Relaxed structures: amorphous SiO2/HfO2 with an oxide layer of 50% Be and 50% Ta

Each slab has the added oxide between SiO2 below and HfO2 above. Learned potentials melted, quenched and relaxed it. DFT then relaxed only its middle, for up to 12 steps.

A slab (Be4Hf24O110Si24Ta4), relaxed in r2SCAN:
166
Lattice="10.5 0 0 0 10.5 0 0 0 29" pbc="T T F"
O 8.124 0.929 5.38
O 7.974 6.078 5.524
O 9.106 3.44 5.58
O 7.489 8.835 5.597
O 5.513 0.102 5.693
O 0.269 1.223 5.652
Si 9.298 1.867 6.018
Si 7.098 10.354 6.042
O 2.879 0.58 6.192
O 4.642 2.486 6.285
Si 8.251 4.642 6.302
O 5.643 7.14 6.317
Si 7.268 7.373 6.277
O 6.774 4.021 6.502
O 4.247 4.987 6.539
O 1.047 9.253 6.457
Si 1.318 0.357 6.572
Si 4.408 0.924 6.576
O 2.831 7.26 6.636
Si 5.257 3.793 6.971
Si 4.265 6.544 6.959
Si 1.547 7.996 7.363
O 9.171 1.807 7.638
O 0.276 7.023 7.645
O 7.22 0.104 7.653
O 9.016 5.047 7.692
O 8.074 7.434 7.711
O 1.049 0.831 8.109
O 4.71 0.629 8.166
Si 9.333 6.546 8.265
O 5.75 8.758 8.47
O 5.366 3.629 8.584
O 4.401 6.579 8.581
Si 6.03 10.327 8.707
Si 10.263 1.562 8.79
O 2.059 8.61 8.77
O 2.837 3.448 9.143
O 0.234 2.993 9.422
Si 5.097 7.685 9.541
Si 4.319 3.475 9.777
O 9.19 6.538 9.866
O 9.684 0.664 10.018
Si 1.504 3.763 10.012
O 6.455 0.285 10.2
O 1.293 5.383 10.16
Si 2.514 8.945 10.251
O 4.067 8.529 10.433
O 4.646 2.111 10.555
O 2.416 10.476 10.63
O 6.012 7.037 10.718
O 4.249 4.567 10.984
O 9.276 8.786 11.073
O 1.749 7.88 11.206
Si 5.707 1.192 11.33
Si 9.178 7.199 11.348
Si 9.569 10.337 11.413
O 1.941 3.281 11.519
Si 1.369 6.35 11.493
Be 3.118 0.441 11.84
O 4.648 0.224 12.113
O 10.393 6.473 12.148
Si 3.156 4.218 12.158
O 7.925 6.913 12.325
Si 6.344 7.205 12.313
O 0.439 10.378 12.261
O 8.48 0.419 12.436
O 6.521 1.953 12.456
O 2.414 5.645 12.524
O 5.981 8.697 12.913
O 2.72 0.077 13.357
O 3.705 3.483 13.435
O 5.6 6.243 13.412
O 8.991 3.132 13.595
Si 1.099 0.236 13.666
Ta 7.93 1.624 13.838
Ta 4.507 9.569 13.761
O 0.632 1.718 14.182
O 3.789 7.913 14.257
Be 3.143 4.175 14.625
Ta 10.432 3.626 14.846
Si 4.751 6.647 14.762
O 0.765 9.781 14.917
O 8.729 0.597 15.201
O 6.511 2.089 15.191
O 1.708 4.14 15.187
O 3.934 5.346 15.28
O 9.615 5.285 15.309
O 5.243 10.273 15.252
O 5.59 7.216 16.021
Hf 0.183 0.657 16.222
O 9.772 2.706 16.29
O 1.975 1.492 16.386
Be 2.979 5.429 16.56
Ta 6.005 1.076 16.687
O 2.365 6.761 16.81
Hf 9.169 5.902 17.123
O 4.408 1.533 17.509
O 6.571 9.879 17.6
O 3.287 4.325 17.673
O 0.567 9.758 17.735
O 7.834 4.548 17.8
O 7.346 1.741 17.878
Hf 5.733 7.994 17.864
Hf 2.429 2.439 17.982
O 10.418 4.566 17.995
O 3.834 8.919 18.032
O 7.743 7.235 18.071
Hf 1.881 8.064 18.118
O 10.407 7.18 18.232
O 0.389 1.855 18.326
Hf 9.054 2.792 18.389
O 5.352 6.341 18.991
Be 9.01 7.674 19.14
Hf 7.268 0.067 19.541
O 2.424 1.069 19.463
Hf 3.799 5.071 19.521
O 2.217 6.49 19.507
Hf 0.403 0.153 19.559
Hf 7.183 5.337 19.561
Hf 4.03 10.342 19.555
O 9.025 1.102 19.68
Hf 0.429 5.508 19.669
O 5.575 1 19.873
O 2.027 3.882 19.93
O 5.719 8.936 19.916
O 9.022 9.056 19.883
O 5.551 4.041 19.992
O 8.999 6.309 19.988
O 1.938 9.127 19.983
O 8.897 3.803 20.057
O 0.299 4.954 21.636
O 3.796 4.962 21.633
O 7.295 4.963 21.636
O 0.295 10.204 21.632
O 3.795 10.211 21.628
O 7.295 10.211 21.63
O 0.297 2.428 21.826
O 3.796 2.436 21.829
O 7.299 2.437 21.824
O 0.296 7.678 21.817
O 3.797 7.685 21.831
O 7.295 7.685 21.829
Hf 2.046 3.549 22.118
Hf 5.547 3.554 22.114
Hf 9.049 3.551 22.117
Hf 2.045 8.798 22.11
Hf 5.545 8.802 22.116
Hf 9.046 8.8 22.111
Hf 0.295 0.96 23.217
Hf 3.795 0.963 23.214
Hf 7.296 0.967 23.213
Hf 0.296 6.215 23.215
Hf 3.795 6.213 23.22
Hf 7.295 6.217 23.22
O 2.044 2.11 23.646
O 5.548 2.114 23.639
O 9.046 2.112 23.643
O 2.048 4.921 23.59
O 5.544 4.922 23.588
O 9.046 4.923 23.589
O 2.041 7.363 23.641
O 5.546 7.364 23.648
O 9.049 7.365 23.64
O 2.044 10.168 23.582
O 5.543 10.173 23.585
O 9.045 10.17 23.584

A slab (Be4Hf24O110Si24Ta4), relaxed in r2SCAN:
166
Lattice="10.5 0 0 0 10.5 0 0 0 29" pbc="T T F"
O 7.371 4.934 5.41
O 4.651 5.591 5.382
O 2.756 3.813 5.618
O 6.246 7.569 5.597
O 1.428 1.684 5.657
O 9.384 2.866 5.652
O 9.777 0.232 5.921
Si 6.162 5.963 5.899
O 4.251 1.66 6.084
Si 10.389 1.69 6.226
Si 8.045 3.649 6.238
Si 3.29 5.213 6.201
O 2.093 6.323 6.213
O 6.211 10.37 6.223
Si 2.782 2.344 6.306
O 6.855 2.518 6.262
O 8.3 8.687 6.37
Si 6.706 8.83 6.543
O 0.492 8.458 6.56
Si 5.757 1.38 6.697
Si 9.676 9.382 6.805
Si 1.117 7.121 7.252
O 6.214 5.723 7.505
O 8.59 4.231 7.678
O 3.717 4.89 7.731
O 10.267 6.33 7.737
O 10.495 1.789 7.857
O 2.528 2.356 7.925
O 6.161 8.542 8.04
O 5.701 1.542 8.31
O 9.468 9.701 8.376
O 0.676 4.146 8.542
Si 9.78 4.975 8.504
Si 5.046 5.304 8.536
O 2.06 7.514 8.523
Si 1.121 2.605 8.699
O 5.672 4.04 9.324
O 4.764 6.65 9.375
Si 5.913 7.802 9.449
Si 5.389 2.473 9.609
O 9.286 5.465 9.947
O 7.192 6.946 9.855
Si 9.945 9.593 9.947
O 1.025 9.276 10.039
Si 1.793 7.852 10.084
O 1.4 1.97 10.157
O 3.917 2.568 10.295
O 3.5 0.084 10.427
O 9.257 8.249 10.503
Si 8.594 6.79 10.576
O 5.565 8.914 10.591
O 6.35 1.756 10.68
Si 2.822 1.512 10.811
O 3.188 8.042 10.809
O 9.739 0.338 10.987
O 1.102 6.738 11.055
Si 4.103 9.286 11.173
O 8.427 6.482 12.123
Si 6.496 1.772 12.277
O 2.607 1.446 12.412
Si 9.519 0.99 12.48
O 7.913 1.075 12.597
Si 1.337 6.497 12.672
O 10.27 2.431 12.784
O 6.451 3.264 12.824
O 3.951 9.364 12.8
O 0.604 5.064 12.93
O 5.318 0.995 13.108
O 2.873 6.368 13.214
O 1.006 7.931 13.468
Si 8.323 5.909 13.579
O 9.927 0.001 13.735
Si 10.415 3.799 13.702
O 8.826 4.326 13.711
Ta 3.58 0.746 13.898
O 6.806 5.709 14.056
Hf 3.14 8.058 14.204
Be 0.475 9.312 14.261
O 2.001 10.075 14.536
O 9.21 6.733 14.589
Hf 7.087 3.501 14.677
O 3.432 2.199 14.948
O 8.24 1.954 15.177
O 0.444 3.694 15.21
O 4.854 7.586 15.175
O 5.229 4.09 15.348
Be 3.845 3.529 15.53
O 7.237 9.872 15.49
Ta 8.838 0.217 15.637
O 4.182 10.058 15.551
O 10.13 9.084 15.706
Hf 5.894 6.045 15.868
O 2.449 8.199 16.091
Be 2.609 9.832 16.109
O 7.528 4.629 16.298
Hf 9.174 7.294 16.448
O 7.105 7.596 16.518
O 3.028 4.209 16.621
Ta 5.649 9.206 16.598
O 0.614 6.484 16.821
Hf 1.094 4.222 17.145
O 9.011 0.497 17.437
O 5.728 0.236 17.649
Ta 1.277 8.194 17.645
O 1.968 10.141 17.559
O 5.546 5.612 17.848
O 8.797 5.96 17.945
O 1.06 2.445 18.011
O 4.918 8.219 17.98
Hf 7.47 4.353 18.306
O 9.928 8.335 18.266
Hf 3.962 4.304 18.53
O 5.889 3.124 18.658
O 8.84 3.079 18.814
O 2.036 4.952 18.772
O 2.151 7.557 19.05
Hf 2.024 1.061 19.141
O 3.555 2.446 19.11
Hf 9.021 1.234 19.353
Hf 5.361 1.268 19.388
Hf 5.652 7.013 19.497
Hf 8.964 7.059 19.604
O 7.26 8.124 19.603
Be 1.663 6.196 19.761
O 3.761 0.131 19.923
O 0.266 0.39 19.919
O 7.244 0.584 19.928
O 7.242 5.573 19.941
O 4.114 5.607 20.001
O 0.154 5.958 20.045
O 2.001 1.53 21.607
O 5.496 1.528 21.601
O 9.005 1.531 21.599
O 2.002 6.778 21.604
O 5.499 6.779 21.604
O 9.002 6.782 21.601
O 2 4.256 21.797
O 5.497 4.257 21.793
O 8.998 4.259 21.794
O 2.002 9.505 21.795
O 5.498 9.507 21.799
O 9.001 9.511 21.795
Hf 0.253 0.127 22.088
Hf 3.749 0.125 22.093
Hf 7.249 0.124 22.086
Hf 0.248 5.376 22.087
Hf 3.748 5.377 22.088
Hf 7.248 5.376 22.087
Hf 1.999 2.792 23.189
Hf 5.497 2.791 23.182
Hf 8.999 2.79 23.182
Hf 1.999 8.041 23.187
Hf 5.499 8.04 23.188
Hf 9 8.043 23.183
O 0.249 1.501 23.559
O 3.75 1.502 23.561
O 7.25 1.501 23.552
O 0.247 3.942 23.613
O 3.749 3.943 23.615
O 7.246 3.941 23.608
O 0.25 6.753 23.555
O 3.749 6.751 23.559
O 7.251 6.752 23.555
O 0.25 9.194 23.613
O 3.748 9.192 23.619
O 7.25 9.192 23.612

A slab (Be4Hf24O110Si24Ta4), relaxed in r2SCAN:
166
Lattice="10.5 0 0 0 10.5 0 0 0 29" pbc="T T F"
O 0.847 8.879 5.256
O 0.932 1.259 5.472
O 0.265 6.257 5.583
O 2.784 7.264 5.599
Si 1.23 7.497 6.027
Si 0.783 10.255 6.107
O 1.045 3.868 6.177
O 8.918 4.305 6.245
O 5.348 8.243 6.209
O 4.71 5.647 6.336
Si 10.377 4.962 6.49
Si 4.135 7.156 6.455
Si 1.398 2.364 6.601
O 9.794 10.191 6.704
O 8.168 1.87 6.827
O 2.973 2.084 6.902
O 4.761 0.127 6.993
O 6.418 3.913 7.023
O 2.071 10.156 7.126
Si 7.937 3.423 7.2
O 7.31 9.97 7.208
Si 5.804 9.42 7.277
Si 8.584 0.428 7.451
Si 3.33 0.616 7.532
Si 5.347 4.935 7.652
O 1.03 7.616 7.656
O 0.608 2.029 7.982
O 3.703 7.353 8.014
O 10.328 5.417 8.052
O 4.253 4.157 8.561
O 5.888 6.121 8.674
O 8.192 3.64 8.774
Si 0.256 6.779 8.821
O 5.713 8.797 8.78
O 9.165 0.664 8.973
O 3.46 0.611 9.139
Si 4.938 7.411 9.071
Si 10.448 1.534 9.37
O 9.534 7.574 9.506
O 1.434 6.734 9.967
Si 3.809 3.796 10.073
O 1.002 0.612 10.162
O 2.724 2.628 10.328
O 10.079 2.775 10.309
Si 8.869 3.838 10.28
Si 2.54 1.025 10.378
O 4.106 7.369 10.461
O 9.46 5.308 10.553
O 3.108 5.003 10.832
O 5.172 3.492 10.875
Si 2.754 6.544 10.855
Si 9.13 6.86 10.931
O 7.561 7.045 11.218
O 5.871 1.178 11.65
O 2.96 0.262 11.745
O 8.013 3.58 11.655
O 6.021 8.91 11.964
O 10.075 7.357 12.132
Si 5.319 2.613 12.205
O 2.367 6.897 12.432
Si 6.072 10.367 12.584
Be 0.957 7.563 12.655
Ta 6.479 7.191 12.823
O 4.855 6.404 12.937
O 3.897 2.337 12.979
Si 3.484 0.789 13.18
Si 7.625 4.034 13.187
O 7.478 0.083 13.34
O 6.156 3.352 13.342
O 7.504 5.632 13.391
Be 3.464 6.384 13.58
O 0.969 2.808 13.681
O 4.81 10.473 13.652
O 0.986 8.303 14.053
O 2.391 0.613 14.371
O 8.414 3.441 14.467
O 6.605 8.154 14.501
O 10.45 5.81 15.011
Si 10.474 7.387 15.026
Hf 8.113 9.847 14.993
O 3.376 5.938 15.053
O 9.117 8.196 15.118
Ta 1.393 2.389 15.291
O 9.333 0.813 15.407
O 3.657 8.63 15.426
Hf 1.986 9.411 15.591
O 2.711 3.575 15.934
Hf 8.684 2.526 16.168
Hf 5.458 8.394 16.164
O 0.046 3.468 16.259
Be 10.375 5.034 16.31
O 0.859 7.805 16.346
Si 3.188 5.079 16.364
O 6.774 9.963 16.499
O 1.399 0.685 16.561
O 6.755 1.984 16.808
O 5.79 7.019 17.376
O 4.377 4.77 17.492
O 2.229 5.848 17.519
O 10.076 5.857 17.695
O 4.738 9.588 17.814
O 9.706 1.542 17.887
O 8.197 3.808 17.877
O 4.548 1.968 17.972
O 2.103 8.981 17.958
Ta 6.009 0.599 18.062
Hf 6.056 3.647 18.155
O 10.097 8.936 18.157
Hf 0.654 0.171 18.34
Ta 0.874 7.285 18.281
Be 6.158 6.811 18.886
O 7.482 10.374 19.049
O 6.688 5.259 19.153
O 6.739 2.151 19.334
Hf 8.709 5.465 19.269
O 7.603 7.398 19.275
O 2.242 3.751 19.428
Hf 3.365 5.364 19.382
Hf 3.606 9.049 19.435
O 2.227 0.471 19.534
Hf 8.731 2.094 19.506
Hf 3.377 2.138 19.588
O 2.237 7.16 19.649
Hf 8.688 8.934 19.591
O 4.818 7.297 19.838
O 4.742 3.799 19.948
O 10.107 7.149 19.9
O 4.805 0.254 19.971
O 9.923 0.315 20.049
O 9.68 3.803 20.018
O 3.568 2.028 21.624
O 8.815 2.026 21.62
O 3.563 5.52 21.626
O 8.812 5.52 21.628
O 3.566 9.019 21.627
O 8.815 9.017 21.626
O 0.841 2.022 21.821
O 6.092 2.021 21.816
O 0.838 5.521 21.829
O 6.089 5.52 21.823
O 0.841 9.019 21.824
O 6.09 9.02 21.821
Hf 4.979 0.271 22.11
Hf 10.229 0.271 22.108
Hf 4.975 3.77 22.109
Hf 10.225 3.771 22.113
Hf 4.976 7.268 22.11
Hf 10.226 7.27 22.116
Hf 2.313 2.022 23.208
Hf 7.563 2.022 23.205
Hf 2.312 5.519 23.213
Hf 7.561 5.519 23.211
Hf 2.312 9.019 23.211
Hf 7.561 9.019 23.209
O 1.166 0.272 23.634
O 3.606 0.273 23.58
O 6.415 0.273 23.634
O 8.854 0.273 23.575
O 1.163 3.769 23.64
O 3.604 3.77 23.582
O 6.413 3.769 23.634
O 8.854 3.77 23.585
O 1.163 7.273 23.644
O 3.603 7.27 23.581
O 6.413 7.271 23.637
O 8.853 7.271 23.586
